Relaxed surfaces of Ru2TiSb (I4/mmm)

Miller indices refer to the conventional cell with roughly a = 4.2 Å, c = 6.8 Å. A slab's termination, or an adsorbate's site, needn't be the most stable one. Unless it was free, the lattice is the bulk crystal's, which may come from another functional.

A (112) slab (8 Ru, 4 Sb and 4 Ti atoms), relaxed in RPBE:
16
Lattice="4.6072 0 0 0 6.0628 0 0 0 21.5483" pbc="T T F"
Sb 2.458 0 7.143
Ti 2.458 3.031 7.501
Ru 0.154 1.465 7.576
Ru 0.154 4.598 7.576
Ti 0.154 0 9.578
Ru 2.457 1.51 9.612
Ru 2.457 4.553 9.612
Sb 0.154 3.031 9.674
Sb 2.458 0 11.874
Ru 0.155 1.521 11.936
Ru 0.155 4.541 11.936
Ti 2.458 3.031 11.971
Ti 0.154 0 14.048
Ru 2.459 1.567 13.973
Ru 2.459 4.496 13.973
Sb 0.155 3.031 14.406

A (112) slab with C added as an adsorbate (1 C, 16 Ru, 8 Sb and 8 Ti atoms), relaxed in RPBE with the first 16 atoms held:
33
Lattice="4.6072 6.0628 0 -4.6072 6.0628 0 0 0 21.5483" pbc="T T F"
Sb -2.15 6.063 5.893
Sb 2.458 6.063 5.893
Ru 0.154 1.465 6.326
Ti -2.149 3.031 6.251
Ru 0.154 4.598 6.326
Ru 0.154 7.527 6.326
Ti -2.149 9.094 6.251
Ru 0.154 10.661 6.326
Ti -4.453 6.063 8.328
Ti 0.154 6.063 8.328
Sb 0.154 3.031 8.424
Ru -2.15 4.553 8.362
Ru 2.457 4.553 8.362
Ru -2.15 7.573 8.362
Ru 2.457 7.573 8.362
Sb 0.154 9.094 8.424
Sb -2.151 6.063 10.568
Sb 2.457 6.063 10.641
Ru 0.188 1.521 10.71
Ti -2.15 2.982 10.651
Ru 0.118 4.543 10.711
Ru 0.118 7.583 10.711
Ti -2.15 9.144 10.651
Ru 0.188 10.605 10.71
Ru 2.456 4.464 12.718
Ru 2.456 7.661 12.718
Ru -2.15 4.634 12.81
Ru -2.15 7.491 12.81
Ti -4.485 6.063 12.917
Ti 0.186 6.063 12.918
Sb 0.154 3.03 13.119
Sb 0.154 9.095 13.119
C -2.147 6.063 14.031

A (112) slab with O added as an adsorbate (1 O, 16 Ru, 8 Sb and 8 Ti atoms), relaxed in RPBE with the first 16 atoms held:
33
Lattice="4.6072 6.0628 0 -4.6072 6.0628 0 0 0 21.5483" pbc="T T F"
Sb -2.15 6.063 5.893
Sb 2.458 6.063 5.893
Ru 0.154 1.465 6.326
Ti -2.149 3.031 6.251
Ru 0.154 4.598 6.326
Ru 0.154 7.527 6.326
Ti -2.149 9.094 6.251
Ru 0.154 10.661 6.326
Ti -4.453 6.063 8.328
Ti 0.154 6.063 8.328
Sb 0.154 3.031 8.424
Ru -2.15 4.553 8.362
Ru 2.457 4.553 8.362
Ru -2.15 7.573 8.362
Ru 2.457 7.573 8.362
Sb 0.154 9.094 8.424
Sb -2.174 6.063 10.627
Sb 2.458 6.063 10.581
Ru 0.142 1.521 10.68
Ti -2.162 3.023 10.72
Ru 0.148 4.539 10.684
Ru 0.148 7.587 10.685
Ti -2.162 9.103 10.72
Ru 0.142 10.604 10.68
Ru -2.171 4.459 12.725
Ru -2.17 7.665 12.725
Ru 2.34 4.641 12.762
Ti 0.076 6.063 12.84
Ru 2.338 7.484 12.763
Ti -4.382 6.063 12.895
Sb 0.148 3.077 13.111
Sb 0.148 9.049 13.111
O 3.411 6.064 14.043

A (112) slab with O added as an adsorbate (1 O, 16 Ru, 8 Sb and 8 Ti atoms), relaxed in RPBE with the first 16 atoms held:
33
Lattice="4.6072 6.0628 0 -4.6072 6.0628 0 0 0 21.5483" pbc="T T F"
Sb -2.15 6.063 5.893
Sb 2.458 6.063 5.893
Ru 0.154 1.465 6.326
Ti -2.149 3.031 6.251
Ru 0.154 4.598 6.326
Ru 0.154 7.527 6.326
Ti -2.149 9.094 6.251
Ru 0.154 10.661 6.326
Ti -4.453 6.063 8.328
Ti 0.154 6.063 8.328
Sb 0.154 3.031 8.424
Ru -2.15 4.553 8.362
Ru 2.457 4.553 8.362
Ru -2.15 7.573 8.362
Ru 2.457 7.573 8.362
Sb 0.154 9.094 8.424
Ru 0.154 1.547 10.621
Sb -2.204 6.063 10.631
Sb 2.512 6.063 10.631
Ru 0.154 10.578 10.621
Ti -2.149 3.032 10.711
Ru 0.154 4.567 10.673
Ru 0.154 7.558 10.673
Ti -2.149 9.094 10.711
Ru -2.122 4.482 12.702
Ru 2.434 4.482 12.702
Ru -2.122 7.643 12.702
Ru 2.434 7.643 12.702
Ti 0.155 6.063 12.791
Sb 0.156 3.035 13.091
Sb 0.156 9.091 13.091
Ti -4.456 6.063 13.259
O -4.458 6.063 14.91
